Relaxed point defects in Ca2YMoO5N (Cmc21)

Each is one defect in a periodic cell, named by the atoms that it adds and removes. Nearby atoms may have rearranged, and its site needn't be the most stable one. Unless it was free, the lattice is the bulk crystal's, which may come from another functional.

Hf in place of one Y atom (Ca16HfMo8N8O40Y7, charge +1), loosely relaxed in r2SCAN:
80
Lattice="-9.0695 0 5.5384 -9.0695 0 -5.5384 0 -11.4832 0" pbc="T T T"
O -9.053 -8.45 -5.362
N -9.065 -5.089 -4.899
Mo -9.096 -3.411 -4.509
Ca -10.847 -6.874 -4.313
Ca -7.244 -6.814 -4.303
Hf -9.188 -10.532 -4.202
O -10.416 -0.146 -2.959
O -7.815 -11.386 -2.916
O -12.225 -5.936 -2.858
O -10.205 -8.945 -2.83
O -5.912 -5.804 -2.849
O -13.559 -9.002 -2.663
O -4.484 -8.985 -2.695
O -9.096 -3.187 -2.671
O -12.234 -3.017 -2.674
O -6.065 -2.888 -2.635
O -7.422 -8.518 -2.526
N -9.144 -6.382 -2.157
N -13.59 -0.615 -2.184
N -4.569 -0.587 -2.18
Mo -8.974 -8.049 -1.759
Mo -4.607 -2.261 -1.755
Mo -13.624 -2.285 -1.743
Ca -11.782 -10.343 -1.575
Ca -15.392 -10.347 -1.498
Ca -6.301 -10.305 -1.5
Ca -2.768 -10.341 -1.542
Ca -10.885 -4.636 -1.544
Ca -7.304 -4.605 -1.518
Y -13.632 -6.763 -1.382
Y -4.551 -6.748 -1.401
Y -9.063 -1.01 -1.394
O -10.458 -11.364 -0.113
O -7.681 -11.342 -0.095
O -12.219 -5.62 -0.081
O -5.942 -5.593 -0.074
O -3.158 -5.596 -0.078
O -14.988 -5.544 -0.081
O -1.378 -11.266 -0.02
O -16.885 -11.219 -0.007
O -12.151 -8.54 0.084
O -5.926 -8.485 0.139
O -3.115 -8.489 0.097
O -14.966 -8.43 0.092
O -9.057 -8.277 0.076
O -10.521 -2.774 0.117
O -16.778 -2.662 0.107
O -7.719 -2.723 0.105
O -1.433 -2.717 0.095
O -13.644 -2.461 0.1
O -4.575 -2.474 0.085
N -13.66 -10.859 0.577
N -4.521 -10.86 0.59
N -9.077 -5.133 0.655
Mo -13.582 -9.187 1.005
Mo -4.512 -9.191 1.031
Mo -9.106 -3.451 1.038
Ca -10.855 -6.89 1.232
Ca -2.809 -1.156 1.228
Ca -11.847 -1.13 1.227
Ca -7.278 -6.871 1.253
Ca -15.447 -1.052 1.266
Ca -6.345 -1.126 1.25
Y -9.084 -10.465 1.377
Y -13.572 -4.696 1.37
Y -4.543 -4.729 1.384
O -12.204 -5.905 2.684
O -5.94 -5.878 2.7
O -10.479 -0.164 2.704
O -7.696 -0.141 2.729
O -10.43 -8.783 2.877
O -7.64 -8.743 2.903
O -9.105 -3.219 2.88
O -12.296 -3.011 2.856
O -5.972 -2.97 2.886
N -9.072 -6.42 3.543
Mo -9.051 -8.11 3.86
Ca -10.89 -4.611 4.006
Ca -7.295 -4.601 4.015
Y -9.091 -1.036 4.137

Hf in place of one Y atom (Ca16HfMo8N8O40Y7, charge -1), loosely relaxed in r2SCAN:
80
Lattice="-9.0695 0 5.5384 -9.0695 0 -5.5384 0 -11.4832 0" pbc="T T T"
N -9.069 -5.05 -5.02
Mo -9.07 -3.403 -4.535
Ca -10.823 -6.954 -4.262
Ca -7.316 -6.955 -4.261
Hf -9.07 -10.552 -3.965
O -10.292 -9.035 -3.056
O -7.846 -9.034 -3.055
O -12.245 -5.918 -2.868
O -5.893 -5.918 -2.868
O -10.375 -0.231 -2.846
O -7.764 -0.23 -2.845
O -9.068 -3.276 -2.689
O -12.186 -3.006 -2.664
O -5.951 -3.006 -2.664
O -13.565 -8.969 -2.641
O -4.572 -8.969 -2.641
N -9.07 -6.4 -2.287
N -13.561 -0.609 -2.141
N -4.577 -0.609 -2.141
Mo -9.07 -8.047 -1.733
Mo -13.58 -2.285 -1.733
Mo -4.558 -2.285 -1.732
Ca -11.677 -10.221 -1.589
Ca -6.461 -10.22 -1.589
Ca -10.838 -4.706 -1.574
Ca -7.301 -4.706 -1.574
Ca -15.397 -10.306 -1.47
Ca -2.742 -10.306 -1.471
Y -13.647 -6.756 -1.393
Y -4.492 -6.756 -1.393
Y -9.069 -1.087 -1.291
O -10.458 -11.33 -0.062
O -7.681 -11.33 -0.062
O -15.022 -5.575 -0.079
O -12.242 -5.589 -0.099
O -5.896 -5.588 -0.098
O -3.117 -5.575 -0.079
O -14.953 -8.436 0.05
O -3.185 -8.436 0.049
O -16.814 -11.187 0.058
O -1.324 -11.188 0.058
O -9.07 -8.301 0.146
O -10.472 -2.714 0.097
O -7.669 -2.713 0.097
O -1.396 -2.65 0.081
O -16.745 -2.649 0.081
O -13.603 -2.48 0.114
O -4.537 -2.479 0.114
O -12.177 -8.545 0.181
O -5.961 -8.544 0.182
N -9.069 -5.109 0.537
N -13.669 -10.868 0.652
N -4.47 -10.867 0.652
Mo -9.07 -3.45 1.006
Mo -13.625 -9.19 1.051
Mo -4.512 -9.189 1.051
Ca -10.844 -6.881 1.178
Ca -7.295 -6.88 1.178
Ca -15.39 -1.111 1.26
Ca -11.82 -1.092 1.264
Ca -6.319 -1.091 1.264
Ca -2.749 -1.111 1.26
Y -9.069 -10.416 1.392
Y -13.616 -4.726 1.372
Y -4.521 -4.724 1.373
O -12.197 -5.879 2.671
O -5.941 -5.879 2.671
O -9.069 -3.245 2.84
O -10.469 -0.123 2.759
O -7.669 -0.122 2.759
O -10.488 -8.732 2.862
O -7.648 -8.732 2.862
O -12.208 -2.97 2.891
O -5.93 -2.969 2.891
N -9.069 -6.31 3.224
Mo -9.068 -7.967 3.721
Ca -10.846 -4.612 3.996
Ca -7.292 -4.612 3.996
Y -9.069 -0.938 4.224
O -9.069 -8.077 5.523

Hf in place of one Y atom (Ca16HfMo8N8O40Y7, atomic moments summing to 0.9 μB), loosely relaxed in r2SCAN:
80
Lattice="-9.0695 0 5.5384 -9.0695 0 -5.5384 0 -11.4832 0" pbc="T T T"
O -9.07 -8.159 -5.505
N -9.069 -5.056 -4.999
Mo -9.068 -3.403 -4.525
Ca -10.835 -6.921 -4.296
Ca -7.303 -6.922 -4.296
Hf -9.07 -10.529 -3.971
O -10.333 -8.992 -2.94
O -7.806 -8.992 -2.94
O -12.224 -5.928 -2.855
O -5.914 -5.929 -2.855
O -10.368 -0.196 -2.852
O -7.77 -0.196 -2.853
O -13.598 -8.986 -2.663
O -4.539 -8.984 -2.664
O -9.067 -3.269 -2.678
O -12.175 -3.001 -2.652
O -5.957 -3.004 -2.654
N -9.07 -6.419 -2.282
N -13.563 -0.613 -2.161
N -4.576 -0.613 -2.161
Mo -9.069 -8.07 -1.76
Mo -13.576 -2.286 -1.732
Mo -4.559 -2.286 -1.732
Ca -11.752 -10.312 -1.56
Ca -6.386 -10.312 -1.559
Ca -10.848 -4.676 -1.556
Ca -7.289 -4.676 -1.555
Ca -15.401 -10.31 -1.468
Ca -2.737 -10.308 -1.469
Y -13.638 -6.76 -1.386
Y -4.499 -6.759 -1.387
Y -9.069 -1.09 -1.295
O -10.458 -11.349 -0.056
O -7.679 -11.349 -0.057
O -15.015 -5.577 -0.075
O -12.234 -5.596 -0.086
O -5.904 -5.598 -0.086
O -3.123 -5.576 -0.075
O -16.82 -11.169 0.082
O -1.317 -11.168 0.081
O -12.163 -8.522 0.116
O -5.978 -8.524 0.118
O -14.949 -8.442 0.073
O -3.191 -8.441 0.073
O -9.07 -8.315 0.106
O -10.469 -2.733 0.109
O -7.669 -2.734 0.108
O -16.744 -2.649 0.097
O -1.393 -2.648 0.097
O -13.603 -2.475 0.112
O -4.535 -2.474 0.112
N -13.636 -10.857 0.614
N -4.501 -10.857 0.614
N -9.069 -5.13 0.554
Mo -13.587 -9.184 1.03
Mo -4.551 -9.184 1.031
Mo -9.069 -3.467 1.017
Ca -10.848 -6.871 1.215
Ca -7.291 -6.872 1.216
Ca -15.385 -1.105 1.26
Ca -11.813 -1.113 1.282
Ca -6.324 -1.113 1.281
Ca -2.751 -1.104 1.26
Y -9.068 -10.442 1.404
Y -13.617 -4.727 1.382
Y -4.522 -4.727 1.382
O -12.204 -5.879 2.682
O -5.934 -5.882 2.682
O -9.067 -3.252 2.849
O -10.465 -0.13 2.774
O -7.672 -0.132 2.773
O -10.485 -8.738 2.864
O -7.655 -8.741 2.863
O -12.215 -2.978 2.893
O -5.917 -2.982 2.891
N -9.069 -6.337 3.294
Mo -9.069 -8.003 3.754
Ca -10.849 -4.606 4.004
Ca -7.288 -4.606 4.004
Y -9.069 -0.941 4.24

Hf in place of one Y atom (Ca16HfMo8N8O40Y7, charge +1), loosely relaxed in HSE06:
80
Lattice="-9.0695 0 5.5384 -9.0695 0 -5.5384 0 -11.4832 0" pbc="T T T"
O -9.053 -8.442 -5.379
N -9.064 -5.074 -4.884
Mo -9.094 -3.41 -4.511
Ca -10.861 -6.876 -4.313
Ca -7.226 -6.813 -4.301
Hf -9.187 -10.531 -4.204
O -10.414 -0.146 -2.96
O -7.816 -11.396 -2.919
O -12.234 -5.932 -2.863
O -5.902 -5.792 -2.852
O -10.193 -8.937 -2.822
O -13.555 -9.003 -2.679
O -4.487 -8.985 -2.712
O -9.098 -3.184 -2.687
O -12.243 -3.006 -2.663
O -6.061 -2.867 -2.618
O -7.429 -8.502 -2.511
N -13.589 -0.619 -2.166
N -4.568 -0.589 -2.159
N -9.145 -6.387 -2.139
Mo -8.975 -8.041 -1.761
Mo -4.609 -2.25 -1.753
Mo -13.624 -2.276 -1.746
Ca -11.771 -10.337 -1.573
Ca -15.406 -10.338 -1.503
Ca -6.317 -10.301 -1.499
Ca -2.757 -10.332 -1.548
Ca -10.902 -4.64 -1.545
Ca -7.286 -4.602 -1.518
Y -13.634 -6.751 -1.392
Y -4.551 -6.736 -1.41
Y -9.06 -1.003 -1.398
O -10.451 -11.377 -0.119
O -7.691 -11.351 -0.097
O -12.228 -5.631 -0.087
O -5.931 -5.599 -0.08
O -3.165 -5.606 -0.083
O -14.98 -5.549 -0.085
O -1.377 -11.278 -0.028
O -16.887 -11.232 -0.011
O -12.159 -8.556 0.095
O -5.913 -8.498 0.147
O -3.117 -8.507 0.112
O -14.953 -8.438 0.099
O -9.059 -8.278 0.062
O -10.518 -2.795 0.132
O -16.786 -2.667 0.113
O -7.731 -2.738 0.116
O -1.426 -2.727 0.102
O -13.639 -2.463 0.082
O -4.576 -2.472 0.072
N -13.664 -10.855 0.596
N -4.522 -10.858 0.609
N -9.075 -5.13 0.672
Mo -13.583 -9.197 1.002
Mo -4.509 -9.201 1.029
Mo -9.108 -3.463 1.038
Ca -10.873 -6.892 1.229
Ca -7.257 -6.872 1.248
Ca -2.801 -1.163 1.226
Ca -11.836 -1.136 1.226
Ca -6.36 -1.131 1.248
Ca -15.452 -1.061 1.262
Y -9.086 -10.475 1.371
Y -13.569 -4.708 1.36
Y -4.54 -4.743 1.375
O -12.212 -5.898 2.678
O -5.932 -5.865 2.694
O -10.473 -0.16 2.699
O -7.703 -0.132 2.722
O -10.419 -8.77 2.883
O -7.645 -8.722 2.913
O -9.107 -3.218 2.865
O -12.314 -3 2.863
O -5.968 -2.951 2.898
N -9.073 -6.427 3.557
Mo -9.051 -8.101 3.859
Ca -10.908 -4.611 4.003
Ca -7.279 -4.599 4.013
Y -9.089 -1.024 4.128

Hf in place of one Y atom (Ca16HfMo8N8O40Y7, atomic moments summing to 0.9 μB), relaxed in HSE06:
80
Lattice="-9.0695 0 5.5384 -9.0695 0 -5.5384 0 -11.4832 0" pbc="T T T"
O -9.069 -8.145 -5.521
N -9.069 -5.035 -4.989
Mo -9.068 -3.398 -4.53
Ca -10.849 -6.927 -4.293
Ca -7.29 -6.927 -4.294
Hf -9.069 -10.533 -3.969
O -10.327 -8.985 -2.928
O -7.811 -8.985 -2.927
O -12.233 -5.927 -2.857
O -5.905 -5.928 -2.858
O -10.364 -0.196 -2.85
O -7.774 -0.196 -2.85
O -13.599 -8.985 -2.684
O -4.54 -8.984 -2.684
O -9.068 -3.27 -2.696
O -12.183 -2.99 -2.642
O -5.951 -2.993 -2.644
N -9.07 -6.432 -2.276
N -13.561 -0.618 -2.143
N -4.578 -0.618 -2.143
Mo -9.069 -8.069 -1.763
Mo -13.575 -2.277 -1.733
Mo -4.561 -2.277 -1.733
Ca -11.738 -10.309 -1.559
Ca -6.401 -10.309 -1.56
Ca -10.862 -4.68 -1.557
Ca -7.275 -4.681 -1.557
Ca -15.412 -10.298 -1.472
Ca -2.726 -10.297 -1.472
Y -13.64 -6.752 -1.392
Y -4.497 -6.752 -1.393
Y -9.069 -1.084 -1.297
O -10.45 -11.359 -0.057
O -7.687 -11.36 -0.057
O -15.01 -5.584 -0.079
O -12.241 -5.609 -0.089
O -5.897 -5.61 -0.089
O -3.128 -5.583 -0.079
O -16.823 -11.172 0.078
O -1.315 -11.172 0.078
O -14.939 -8.452 0.082
O -12.168 -8.54 0.126
O -5.972 -8.542 0.128
O -3.201 -8.451 0.082
O -9.069 -8.322 0.09
O -16.753 -2.65 0.1
O -10.46 -2.746 0.114
O -7.677 -2.747 0.113
O -1.383 -2.649 0.1
O -13.601 -2.475 0.096
O -4.536 -2.474 0.096
N -13.637 -10.854 0.629
N -4.499 -10.854 0.629
N -9.069 -5.125 0.568
Mo -13.587 -9.195 1.027
Mo -4.551 -9.195 1.027
Mo -9.068 -3.475 1.011
Ca -10.861 -6.875 1.215
Ca -7.278 -6.876 1.215
Ca -15.396 -1.107 1.26
Ca -11.799 -1.116 1.283
Ca -6.338 -1.117 1.283
Ca -2.741 -1.108 1.26
Y -9.068 -10.446 1.397
Y -13.617 -4.743 1.375
Y -4.522 -4.743 1.375
O -12.21 -5.873 2.68
O -5.928 -5.875 2.68
O -9.068 -3.255 2.829
O -10.458 -0.117 2.772
O -7.679 -0.119 2.772
O -10.475 -8.722 2.873
O -7.666 -8.725 2.872
O -12.225 -2.963 2.904
O -5.909 -2.967 2.903
N -9.069 -6.339 3.307
Mo -9.07 -7.989 3.752
Ca -10.865 -4.601 4.002
Ca -7.273 -4.602 4.002
Y -9.069 -0.925 4.236

Hf in place of one Y atom (Ca16HfMo8N8O40Y7, charge -1), relaxed in HSE06:
80
Lattice="-9.0695 0 5.5384 -9.0695 0 -5.5384 0 -11.4832 0" pbc="T T T"
N -9.069 -5.029 -5.01
Mo -9.069 -3.396 -4.544
Ca -10.83 -6.965 -4.25
Ca -7.308 -6.965 -4.25
Hf -9.069 -10.545 -3.957
O -10.291 -9.035 -3.048
O -7.847 -9.035 -3.048
O -12.257 -5.922 -2.87
O -5.882 -5.922 -2.87
O -10.369 -0.23 -2.843
O -7.769 -0.23 -2.843
O -13.567 -8.969 -2.662
O -4.571 -8.969 -2.662
O -9.069 -3.276 -2.711
O -12.192 -2.995 -2.651
O -5.947 -2.994 -2.651
N -9.069 -6.404 -2.28
N -13.559 -0.615 -2.125
N -4.579 -0.615 -2.125
Mo -9.069 -8.042 -1.731
Mo -13.578 -2.276 -1.733
Mo -4.561 -2.276 -1.733
Ca -11.66 -10.216 -1.594
Ca -6.478 -10.216 -1.594
Ca -10.849 -4.718 -1.578
Ca -7.29 -4.718 -1.579
Ca -15.411 -10.295 -1.473
Ca -2.727 -10.295 -1.473
Y -13.655 -6.749 -1.4
Y -4.484 -6.749 -1.4
Y -9.069 -1.083 -1.295
O -10.45 -11.337 -0.065
O -7.688 -11.337 -0.065
O -15.02 -5.585 -0.083
O -12.251 -5.607 -0.104
O -5.887 -5.606 -0.104
O -3.118 -5.585 -0.083
O -16.817 -11.185 0.058
O -1.321 -11.185 0.058
O -14.943 -8.449 0.062
O -3.195 -8.449 0.062
O -9.069 -8.309 0.14
O -16.752 -2.65 0.086
O -10.462 -2.73 0.105
O -7.677 -2.73 0.105
O -1.388 -2.651 0.086
O -13.601 -2.479 0.098
O -4.537 -2.479 0.098
O -12.185 -8.56 0.183
O -5.953 -8.559 0.183
N -9.069 -5.105 0.554
N -13.67 -10.861 0.668
N -4.468 -10.861 0.668
Mo -13.622 -9.198 1.046
Mo -4.517 -9.198 1.046
Mo -9.069 -3.459 1.002
Ca -10.854 -6.888 1.177
Ca -7.285 -6.887 1.177
Ca -15.404 -1.11 1.26
Ca -11.803 -1.093 1.264
Ca -6.336 -1.093 1.264
Ca -2.734 -1.11 1.26
Y -9.069 -10.418 1.381
Y -13.617 -4.743 1.364
Y -4.521 -4.742 1.364
O -12.2 -5.872 2.667
O -5.938 -5.871 2.667
O -9.069 -3.242 2.821
O -10.462 -0.106 2.756
O -7.677 -0.106 2.756
O -10.481 -8.717 2.87
O -7.657 -8.716 2.871
O -12.219 -2.954 2.902
O -5.92 -2.954 2.902
N -9.069 -6.312 3.239
Mo -9.069 -7.955 3.718
Ca -10.858 -4.61 3.994
Ca -7.28 -4.609 3.994
Y -9.069 -0.914 4.223
O -9.069 -8.061 5.506
